Relaxed structures: I4/mcm Ni2B(110) on I4/m Hf5Te4(110)

6 cells of Ni2B(110) on 3 of Hf5Te4(110), with [1-11] along [1-1-1]; the film is strained by +2.5% and −4.9% in the plane and +0.9% along its normal. The learned potential PET-MAD placed the film on the substrate, for up to three pairs of terminations. DFT then relaxed up to 6 Å on each side of the interface, with the rest of the substrate held and the rest of the film rigid, and the same atoms of each slab alone.

The interface (48 B, 30 Hf, 96 Ni and 24 Te atoms), relaxed in r2SCAN+rVV10:
198
Lattice="-1.8867 7.5406 0 -11.3203 0 0 0 0 40.32" pbc="T T F"
Te -9.435 5.839 6.531
Te -5.662 5.839 6.531
Te -1.888 5.839 6.531
Hf -9.438 0.43 6.95
Hf -5.664 0.43 6.95
Hf -1.891 0.43 6.95
Te -11.321 2.562 7.25
Te -7.547 2.562 7.25
Te -3.774 2.562 7.25
Hf -11.32 5.094 8.634
Hf -7.547 5.094 8.634
Hf -3.773 5.094 8.634
Hf -9.438 7.534 9.143
Hf -5.664 7.534 9.143
Hf -1.891 7.534 9.143
Hf -9.434 2.426 9.502
Hf -5.66 2.426 9.502
Hf -1.887 2.426 9.502
Te -9.434 5.004 10.854
Te -5.66 5.004 10.854
Te -1.887 5.004 10.854
Hf -11.32 7.104 11.52
Hf -7.547 7.104 11.52
Hf -3.773 7.104 11.52
Te -11.32 1.761 11.63
Te -7.547 1.761 11.63
Te -3.773 1.761 11.63
Te -11.32 5.779 14.097
Te -7.547 5.779 14.097
Te -3.773 5.779 14.097
Hf -11.32 0.436 14.206
Hf -7.547 0.436 14.206
Hf -3.773 0.436 14.206
Te -9.44 2.549 14.768
Te -5.664 2.545 14.768
Te -1.889 2.55 14.822
Hf -5.625 5.097 16.223
Hf -1.896 5.129 16.227
Hf -9.441 5.084 16.259
Hf -11.326 7.501 16.634
Hf -7.569 7.481 16.616
Hf -3.746 7.537 16.617
Hf -7.557 2.421 16.919
Hf -3.83 2.489 16.948
Hf -11.271 2.458 16.96
Te -7.458 4.866 18.425
Te -11.365 4.993 18.451
Te -3.718 5.025 18.487
Te -1.909 1.894 18.909
Te -9.342 1.72 19.047
Te -5.727 1.738 18.986
Hf -5.648 7.127 19.044
Hf -9.296 6.77 19.411
Hf -1.949 7.183 19.474
Ni -7.556 4.405 21.035
Ni -11.626 5.611 20.961
Ni -9.886 4.043 21.134
Ni -2.683 5.248 21.101
Ni -8.961 0.266 21.164
Ni -6.551 0.685 21.24
Ni -1.697 1.433 21.225
Ni -10.681 1.877 21.179
Ni -5.786 2.824 21.211
Ni -3.426 3.077 21.15
Ni -6.781 6.502 21.177
Ni -4.384 6.86 21.178
Ni -0.995 3.569 22.146
Ni -9.201 6.12 22.119
Ni -4.142 1.03 22.202
Ni -8.236 2.334 22.188
Ni -5.082 4.831 22.22
Ni -1.931 7.307 22.154
B -2.58 2.31 22.836
B -6.719 3.608 22.801
B -8.698 4.219 22.791
B -10.782 4.841 22.769
B -1.437 5.431 22.784
B -3.472 6.05 22.85
B -7.764 0.452 22.874
B -9.835 1.087 22.869
B -0.507 1.682 22.87
B -4.575 2.937 22.851
B -5.566 6.701 22.876
B -7.621 7.367 22.874
Ni -2.082 0.407 23.424
Ni -6.183 1.721 23.447
Ni -10.279 2.97 23.412
Ni -3.019 4.191 23.418
Ni -7.162 5.471 23.413
Ni -11.222 6.718 23.391
Ni -10.983 0.867 24.592
Ni -8.626 1.254 24.59
Ni -3.746 2.127 24.591
Ni -1.387 2.505 24.586
Ni -7.841 3.399 24.584
Ni -5.48 3.765 24.593
Ni -11.917 4.649 24.57
Ni -9.57 5.022 24.556
Ni -4.682 5.901 24.597
Ni -2.32 6.264 24.577
Ni -8.788 7.161 24.591
Ni -6.422 7.526 24.598
Ni -2.093 0.435 25.785
Ni -6.185 1.691 25.79
Ni -10.271 2.951 25.775
Ni -3.038 4.203 25.779
Ni -7.13 5.457 25.78
Ni -11.216 6.714 25.773
B -7.755 0.434 26.328
B -0.523 1.691 26.328
B -4.611 2.948 26.328
B -8.699 4.204 26.328
B -1.466 5.461 26.328
B -5.554 6.718 26.328
B -9.8 1.062 26.367
B -2.567 2.319 26.367
B -6.655 3.576 26.367
B -10.743 4.832 26.367
B -3.511 6.089 26.367
B -7.598 7.346 26.367
Ni -4.14 1.063 26.918
Ni -8.228 2.32 26.918
Ni -0.996 3.577 26.918
Ni -5.084 4.834 26.918
Ni -9.172 6.09 26.918
Ni -1.939 7.347 26.918
Ni -8.931 0.25 28.104
Ni -6.579 0.618 28.104
Ni -1.699 1.507 28.104
Ni -10.667 1.875 28.104
Ni -5.787 2.764 28.104
Ni -3.435 3.131 28.104
Ni -9.875 4.02 28.104
Ni -7.523 4.388 28.104
Ni -2.642 5.277 28.104
Ni -11.611 5.645 28.104
Ni -6.73 6.534 28.104
Ni -4.378 6.902 28.104
Ni -4.14 1.063 29.29
Ni -8.228 2.32 29.29
Ni -0.996 3.577 29.29
Ni -5.083 4.834 29.29
Ni -9.171 6.09 29.29
Ni -1.939 7.347 29.29
B -9.803 1.065 29.831
B -2.571 2.321 29.831
B -6.659 3.578 29.831
B -10.746 4.835 29.831
B -3.514 6.092 29.831
B -7.602 7.348 29.831
B -7.753 0.435 29.872
B -0.521 1.692 29.872
B -4.609 2.949 29.872
B -8.696 4.205 29.872
B -1.464 5.462 29.872
B -5.552 6.719 29.872
Ni -2.095 0.438 30.431
Ni -6.183 1.695 30.431
Ni -10.271 2.952 30.431
Ni -3.038 4.209 30.431
Ni -7.126 5.465 30.431
Ni -11.214 6.722 30.431
Ni -10.982 0.882 31.59
Ni -8.628 1.252 31.587
Ni -3.749 2.139 31.59
Ni -1.396 2.509 31.587
Ni -7.837 3.396 31.59
Ni -5.484 3.766 31.587
Ni -11.925 4.653 31.59
Ni -9.572 5.023 31.587
Ni -4.692 5.909 31.59
Ni -2.339 6.279 31.587
Ni -8.78 7.166 31.59
Ni -6.427 7.536 31.587
Ni -2.097 0.441 32.86
Ni -6.185 1.698 32.86
Ni -10.273 2.954 32.86
Ni -3.04 4.211 32.86
Ni -7.128 5.468 32.86
Ni -11.216 6.725 32.86
B -7.756 0.439 33.299
B -0.524 1.695 33.299
B -4.612 2.952 33.299
B -8.699 4.209 33.299
B -1.467 5.466 33.299
B -5.555 6.723 33.299
B -9.803 1.068 33.355
B -2.571 2.325 33.355
B -6.659 3.582 33.355
B -10.747 4.838 33.355
B -3.514 6.095 33.355
B -7.602 7.352 33.355
Ni -4.142 1.066 33.855
Ni -8.23 2.323 33.855
Ni -0.997 3.58 33.855
Ni -5.085 4.837 33.855
Ni -9.173 6.093 33.855
Ni -1.941 7.35 33.855

The strained slab of I4/mcm Ni2B(110) alone (48 B and 96 Ni atoms), relaxed in r2SCAN+rVV10:
144
Lattice="-1.8867 7.5406 0 -11.3203 0 0 0 0 25.92" pbc="T T F"
Ni -8.924 0.218 6.616
Ni -6.571 0.573 6.617
Ni -1.692 1.474 6.616
Ni -10.659 1.83 6.617
Ni -5.78 2.731 6.616
Ni -3.427 3.086 6.617
Ni -9.867 3.988 6.616
Ni -7.515 4.343 6.617
Ni -2.635 5.245 6.616
Ni -11.603 5.6 6.617
Ni -6.723 6.502 6.616
Ni -4.37 6.857 6.617
Ni -4.131 1.023 7.599
Ni -8.219 2.28 7.599
Ni -0.986 3.537 7.599
Ni -5.074 4.794 7.599
Ni -9.162 6.05 7.599
Ni -1.93 7.307 7.599
B -9.791 1.024 8.233
B -2.559 2.28 8.233
B -6.647 3.537 8.233
B -10.735 4.794 8.233
B -3.502 6.051 8.233
B -7.59 7.307 8.233
B -7.747 0.395 8.261
B -0.515 1.652 8.261
B -4.603 2.909 8.261
B -8.691 4.165 8.261
B -1.458 5.422 8.261
B -5.546 6.679 8.261
Ni -2.087 0.395 8.862
Ni -6.175 1.652 8.862
Ni -10.263 2.909 8.862
Ni -3.03 4.165 8.862
Ni -7.118 5.422 8.862
Ni -11.206 6.679 8.862
Ni -10.971 0.837 10.006
Ni -8.61 1.21 10.007
Ni -3.738 2.093 10.006
Ni -1.378 2.466 10.007
Ni -7.826 3.35 10.006
Ni -5.466 3.723 10.007
Ni -11.914 4.607 10.006
Ni -9.554 4.98 10.007
Ni -4.682 5.864 10.006
Ni -2.321 6.237 10.007
Ni -8.77 7.12 10.006
Ni -6.409 7.494 10.007
Ni -2.087 0.395 11.212
Ni -6.175 1.651 11.212
Ni -10.263 2.908 11.212
Ni -3.03 4.165 11.212
Ni -7.118 5.422 11.212
Ni -11.206 6.678 11.212
B -7.746 0.394 11.748
B -0.514 1.651 11.748
B -4.602 2.908 11.748
B -8.69 4.165 11.748
B -1.457 5.421 11.748
B -5.545 6.678 11.748
B -9.79 1.022 11.787
B -2.558 2.279 11.787
B -6.646 3.536 11.787
B -10.734 4.793 11.787
B -3.501 6.05 11.787
B -7.589 7.306 11.787
Ni -4.131 1.024 12.338
Ni -8.219 2.28 12.338
Ni -0.987 3.537 12.338
Ni -5.075 4.794 12.338
Ni -9.162 6.051 12.338
Ni -1.93 7.308 12.338
Ni -8.922 0.21 13.524
Ni -6.57 0.578 13.524
Ni -1.69 1.467 13.524
Ni -10.658 1.835 13.524
Ni -5.778 2.724 13.524
Ni -3.425 3.092 13.524
Ni -9.865 3.981 13.524
Ni -7.513 4.349 13.524
Ni -2.633 5.237 13.524
Ni -11.601 5.605 13.524
Ni -6.721 6.494 13.524
Ni -4.369 6.862 13.524
Ni -4.131 1.024 14.71
Ni -8.219 2.28 14.71
Ni -0.986 3.537 14.71
Ni -5.074 4.794 14.71
Ni -9.162 6.051 14.71
Ni -1.93 7.308 14.71
B -7.744 0.396 15.293
B -9.794 1.025 15.252
B -0.511 1.652 15.293
B -2.562 2.282 15.252
B -4.599 2.909 15.293
B -6.649 3.538 15.252
B -8.687 4.166 15.293
B -10.737 4.795 15.252
B -1.455 5.423 15.293
B -3.505 6.052 15.252
B -5.543 6.679 15.293
B -7.593 7.309 15.252
Ni -2.086 0.399 15.851
Ni -6.174 1.655 15.851
Ni -10.262 2.912 15.851
Ni -3.029 4.169 15.851
Ni -7.117 5.426 15.851
Ni -11.205 6.683 15.851
Ni -10.972 0.843 17.01
Ni -8.619 1.213 17.007
Ni -3.74 2.099 17.01
Ni -1.387 2.47 17.007
Ni -7.828 3.356 17.01
Ni -5.475 3.726 17.007
Ni -11.916 4.613 17.01
Ni -9.563 4.983 17.007
Ni -4.683 5.87 17.01
Ni -2.33 6.24 17.007
Ni -8.771 7.127 17.01
Ni -6.418 7.497 17.007
Ni -2.088 0.401 18.28
Ni -6.176 1.658 18.28
Ni -10.264 2.915 18.28
Ni -3.031 4.171 18.28
Ni -7.119 5.428 18.28
Ni -11.207 6.685 18.28
B -7.747 0.399 18.719
B -0.514 1.656 18.719
B -4.602 2.913 18.719
B -8.69 4.169 18.719
B -1.458 5.426 18.719
B -5.546 6.683 18.719
B -9.794 1.028 18.776
B -2.562 2.285 18.776
B -6.65 3.542 18.776
B -10.738 4.799 18.776
B -3.505 6.056 18.776
B -7.593 7.312 18.776
Ni -4.133 1.027 19.275
Ni -8.221 2.284 19.275
Ni -0.988 3.54 19.275
Ni -5.076 4.797 19.275
Ni -9.164 6.054 19.275
Ni -1.932 7.311 19.275

The interface (48 B, 30 Hf, 96 Ni and 24 Te atoms), relaxed in r2SCAN+rVV10:
198
Lattice="-1.8867 7.5406 0 -11.3203 0 0 0 0 40.32" pbc="T T F"
Te -9.435 5.839 6.532
Te -5.662 5.839 6.532
Te -1.888 5.839 6.532
Hf -9.438 0.43 6.95
Hf -5.664 0.43 6.95
Hf -1.891 0.43 6.95
Te -11.321 2.562 7.251
Te -7.547 2.562 7.251
Te -3.774 2.562 7.251
Hf -11.32 5.094 8.634
Hf -7.547 5.094 8.634
Hf -3.773 5.094 8.634
Hf -9.438 7.534 9.143
Hf -5.664 7.534 9.143
Hf -1.891 7.534 9.143
Hf -9.434 2.426 9.502
Hf -5.66 2.426 9.502
Hf -1.887 2.426 9.502
Te -9.434 5.004 10.854
Te -5.66 5.004 10.854
Te -1.887 5.004 10.854
Hf -11.32 7.104 11.521
Hf -7.547 7.104 11.521
Hf -3.773 7.104 11.521
Te -11.32 1.761 11.63
Te -7.547 1.761 11.63
Te -3.773 1.761 11.63
Te -11.32 5.779 14.097
Te -7.547 5.779 14.097
Te -3.773 5.779 14.097
Hf -11.32 0.436 14.206
Hf -7.547 0.436 14.206
Hf -3.773 0.436 14.206
Te -9.432 2.564 14.782
Te -5.704 2.559 14.793
Te -1.857 2.557 14.794
Hf -5.69 5.142 16.223
Hf -1.854 5.143 16.227
Hf -9.443 5.132 16.25
Hf -9.449 0.011 16.618
Hf -7.571 7.53 16.612
Hf -3.756 7.517 16.633
Hf -3.788 2.475 16.882
Hf -11.269 2.5 16.976
Hf -7.602 2.481 16.996
Te -3.771 4.927 18.373
Te -11.299 5.114 18.482
Te -7.534 5.083 18.459
Te -5.583 1.802 18.913
Te -1.916 1.893 18.89
Te -9.5 1.681 19.066
Hf -5.482 7.05 19.341
Hf -2.156 7.07 19.408
Hf -9.322 7.192 19.492
Ni -3.424 5.024 20.916
Ni -7.367 6.139 21.006
Ni -9.621 0.081 21.134
Ni -6.469 2.295 21.118
Ni -2.411 1.277 21.156
Ni -10.508 3.928 21.256
B -8.677 4.715 21.627
B -3.913 6.868 21.582
B -6.073 0.375 21.731
B -7.858 0.952 21.734
B -3.172 3.15 21.718
B -4.971 3.659 21.682
B -6.9 4.203 21.738
B -11.389 5.652 21.719
B -1.807 6.203 21.654
B -5.865 7.442 21.706
B -10.296 1.94 21.841
B -0.707 2.474 21.785
Ni -9.57 6.478 22.042
Ni -1.468 4.261 22.14
Ni -0.389 0.56 22.228
Ni -8.522 2.874 22.194
Ni -5.397 5.532 22.228
Ni -4.475 1.752 22.282
Ni -2.811 0.096 23.443
Ni -9.27 0.968 23.434
Ni -2.062 2.27 23.389
Ni -7.841 5.072 23.449
Ni -3.006 6.001 23.353
Ni -7.055 7.199 23.443
Ni -6.889 1.274 23.455
Ni -6.136 3.425 23.455
Ni -3.805 3.879 23.49
Ni -10.227 4.732 23.523
Ni -11.973 6.382 23.484
Ni -11.02 2.607 23.584
Ni -0.411 0.506 24.633
Ni -4.484 1.758 24.642
Ni -8.572 3.018 24.624
Ni -1.351 4.298 24.607
Ni -5.431 5.537 24.616
Ni -9.514 6.79 24.595
B -6.051 0.489 25.194
B -8.114 1.128 25.214
B -10.106 1.742 25.212
B -0.937 2.405 25.235
B -2.897 3.023 25.179
B -4.983 3.648 25.237
B -6.994 4.263 25.188
B -9.056 4.904 25.222
B -11.078 5.527 25.191
B -1.848 6.166 25.22
B -3.857 6.79 25.168
B -5.889 7.413 25.222
Ni -2.45 1.131 25.779
Ni -6.536 2.375 25.779
Ni -10.63 3.636 25.794
Ni -3.394 4.911 25.771
Ni -7.473 6.156 25.769
Ni -11.562 7.404 25.776
Ni -7.238 0.321 26.965
Ni -4.886 0.689 26.966
Ni -11.326 1.578 26.965
Ni -8.974 1.946 26.966
Ni -4.094 2.834 26.965
Ni -1.742 3.202 26.966
Ni -8.182 4.091 26.965
Ni -5.83 4.459 26.966
Ni -12.27 5.348 26.965
Ni -9.918 5.716 26.966
Ni -5.037 6.605 26.965
Ni -2.685 6.973 26.966
Ni -2.447 1.134 28.151
Ni -6.535 2.391 28.151
Ni -10.623 3.648 28.151
Ni -3.391 4.904 28.151
Ni -7.478 6.161 28.151
Ni -11.566 7.418 28.151
B -6.063 0.505 28.742
B -8.106 1.133 28.702
B -10.151 1.761 28.742
B -0.874 2.39 28.702
B -2.918 3.018 28.742
B -4.962 3.647 28.702
B -7.006 4.275 28.742
B -9.05 4.904 28.702
B -11.094 5.532 28.742
B -1.817 6.16 28.702
B -3.861 6.788 28.742
B -5.905 7.417 28.702
Ni -0.403 0.506 29.293
Ni -4.491 1.763 29.293
Ni -8.579 3.019 29.293
Ni -1.347 4.276 29.293
Ni -5.435 5.533 29.293
Ni -9.523 6.79 29.293
Ni -2.837 0.063 30.476
Ni -9.284 0.948 30.477
Ni -6.925 1.32 30.476
Ni -2.052 2.205 30.477
Ni -11.012 2.576 30.476
Ni -6.14 3.462 30.477
Ni -3.78 3.833 30.476
Ni -10.228 4.719 30.477
Ni -7.868 5.09 30.476
Ni -2.995 5.976 30.477
Ni -11.956 6.347 30.476
Ni -7.083 7.232 30.477
Ni -0.402 0.506 31.62
Ni -4.49 1.763 31.62
Ni -8.578 3.02 31.62
Ni -1.346 4.276 31.62
Ni -5.434 5.533 31.62
Ni -9.521 6.79 31.62
B -6.067 0.507 32.219
B -8.106 1.135 32.248
B -10.155 1.764 32.219
B -0.874 2.391 32.248
B -2.923 3.021 32.219
B -4.962 3.648 32.248
B -7.011 4.278 32.219
B -9.05 4.905 32.248
B -11.099 5.535 32.219
B -1.817 6.162 32.248
B -3.866 6.791 32.219
B -5.905 7.418 32.248
Ni -2.447 1.136 32.866
Ni -6.535 2.393 32.866
Ni -10.623 3.65 32.866
Ni -3.39 4.907 32.866
Ni -7.478 6.163 32.866
Ni -11.566 7.42 32.866
Ni -7.243 0.326 33.855
Ni -4.888 0.694 33.852
Ni -11.331 1.582 33.855
Ni -8.975 1.951 33.852
Ni -4.099 2.839 33.855
Ni -1.743 3.208 33.852
Ni -8.187 4.096 33.855
Ni -5.831 4.464 33.852
Ni -12.274 5.353 33.855
Ni -9.919 5.721 33.852
Ni -5.042 6.609 33.855
Ni -2.686 6.978 33.852

The strained slab of I4/mcm Ni2B(110) alone (48 B and 96 Ni atoms), relaxed in r2SCAN+rVV10:
144
Lattice="-1.8867 7.5406 0 -11.3203 0 0 0 0 25.92" pbc="T T F"
Ni -2.44 1.135 6.55
Ni -3.384 4.905 6.549
Ni -6.428 2.745 6.679
Ni -10.723 3.295 6.68
Ni -7.372 6.515 6.679
Ni -11.666 7.065 6.679
B -9.805 1.547 7.042
B -10.748 5.318 7.042
B -6.398 0.723 7.057
B -8.103 1.136 7.109
B -1.195 2.626 7.087
B -2.916 3.02 7.14
B -4.634 3.417 7.07
B -7.341 4.494 7.057
B -9.046 4.907 7.109
B -2.139 6.396 7.086
B -3.86 6.79 7.14
B -5.578 7.188 7.069
Ni -0.29 0.822 7.449
Ni -4.59 1.452 7.448
Ni -1.234 4.593 7.448
Ni -5.534 5.222 7.448
Ni -8.576 3.021 7.639
Ni -9.52 6.791 7.639
Ni -2.84 0.059 8.873
Ni -9.29 0.931 8.906
Ni -6.939 1.343 8.914
Ni -2.071 2.206 8.876
Ni -3.783 3.829 8.873
Ni -10.233 4.701 8.906
Ni -7.882 5.114 8.914
Ni -3.014 5.976 8.876
Ni -11.031 2.574 8.978
Ni -6.145 3.473 8.974
Ni -11.974 6.344 8.978
Ni -7.089 7.243 8.974
Ni -0.421 0.497 10.013
Ni -4.487 1.775 10.014
Ni -1.364 4.267 10.013
Ni -5.431 5.545 10.014
Ni -8.587 3.021 10.058
Ni -9.53 6.791 10.058
B -6.052 0.501 10.628
B -10.174 1.769 10.627
B -2.925 3.02 10.611
B -4.967 3.654 10.649
B -6.996 4.271 10.628
B -11.118 5.54 10.627
B -1.83 6.157 10.65
B -3.868 6.79 10.611
B -5.911 7.425 10.649
B -8.117 1.136 10.675
B -0.887 2.387 10.65
B -9.06 4.906 10.675
Ni -2.454 1.134 11.208
Ni -6.535 2.377 11.221
Ni -10.637 3.664 11.222
Ni -3.398 4.904 11.208
Ni -7.478 6.147 11.222
Ni -11.581 7.434 11.222
Ni -7.247 0.323 12.399
Ni -4.895 0.691 12.399
Ni -11.335 1.58 12.399
Ni -8.983 1.947 12.399
Ni -4.103 2.836 12.399
Ni -1.751 3.204 12.399
Ni -8.19 4.093 12.399
Ni -5.838 4.461 12.399
Ni -12.278 5.35 12.399
Ni -9.926 5.718 12.399
Ni -5.046 6.607 12.399
Ni -2.694 6.974 12.399
Ni -2.456 1.136 13.585
Ni -6.544 2.393 13.585
Ni -10.632 3.65 13.585
Ni -3.399 4.906 13.585
Ni -7.487 6.163 13.585
Ni -11.575 7.42 13.585
B -8.115 1.135 14.136
B -0.883 2.392 14.136
B -4.971 3.649 14.136
B -9.059 4.905 14.136
B -1.826 6.162 14.136
B -5.914 7.419 14.136
B -6.072 0.506 14.175
B -10.159 1.763 14.175
B -2.927 3.02 14.175
B -7.015 4.277 14.175
B -11.103 5.534 14.175
B -3.87 6.79 14.175
Ni -0.412 0.508 14.726
Ni -4.5 1.764 14.726
Ni -8.588 3.021 14.726
Ni -1.356 4.278 14.726
Ni -5.444 5.535 14.726
Ni -9.531 6.792 14.726
Ni -2.845 0.065 15.909
Ni -9.293 0.95 15.911
Ni -6.933 1.321 15.909
Ni -2.061 2.207 15.911
Ni -11.021 2.578 15.909
Ni -6.149 3.464 15.911
Ni -3.789 3.835 15.909
Ni -10.236 4.721 15.911
Ni -7.877 5.092 15.909
Ni -3.004 5.977 15.911
Ni -11.965 6.348 15.909
Ni -7.092 7.234 15.911
Ni -0.411 0.508 17.053
Ni -4.499 1.765 17.053
Ni -8.587 3.021 17.053
Ni -1.354 4.278 17.053
Ni -5.442 5.535 17.053
Ni -9.53 6.792 17.053
B -6.076 0.509 17.652
B -8.115 1.136 17.681
B -10.164 1.766 17.652
B -0.883 2.393 17.681
B -2.932 3.023 17.652
B -4.971 3.65 17.681
B -7.019 4.28 17.652
B -9.058 4.907 17.681
B -11.107 5.536 17.652
B -1.826 6.163 17.681
B -3.875 6.793 17.652
B -5.914 7.42 17.681
Ni -2.456 1.138 18.299
Ni -6.544 2.395 18.299
Ni -10.632 3.652 18.299
Ni -3.399 4.908 18.299
Ni -7.487 6.165 18.299
Ni -11.575 7.422 18.299
Ni -7.252 0.327 19.288
Ni -4.896 0.696 19.285
Ni -11.34 1.584 19.288
Ni -8.984 1.952 19.285
Ni -4.107 2.841 19.288
Ni -1.752 3.209 19.285
Ni -8.195 4.098 19.288
Ni -5.84 4.466 19.285
Ni -12.283 5.354 19.288
Ni -9.928 5.723 19.285
Ni -5.051 6.611 19.288
Ni -2.695 6.98 19.285
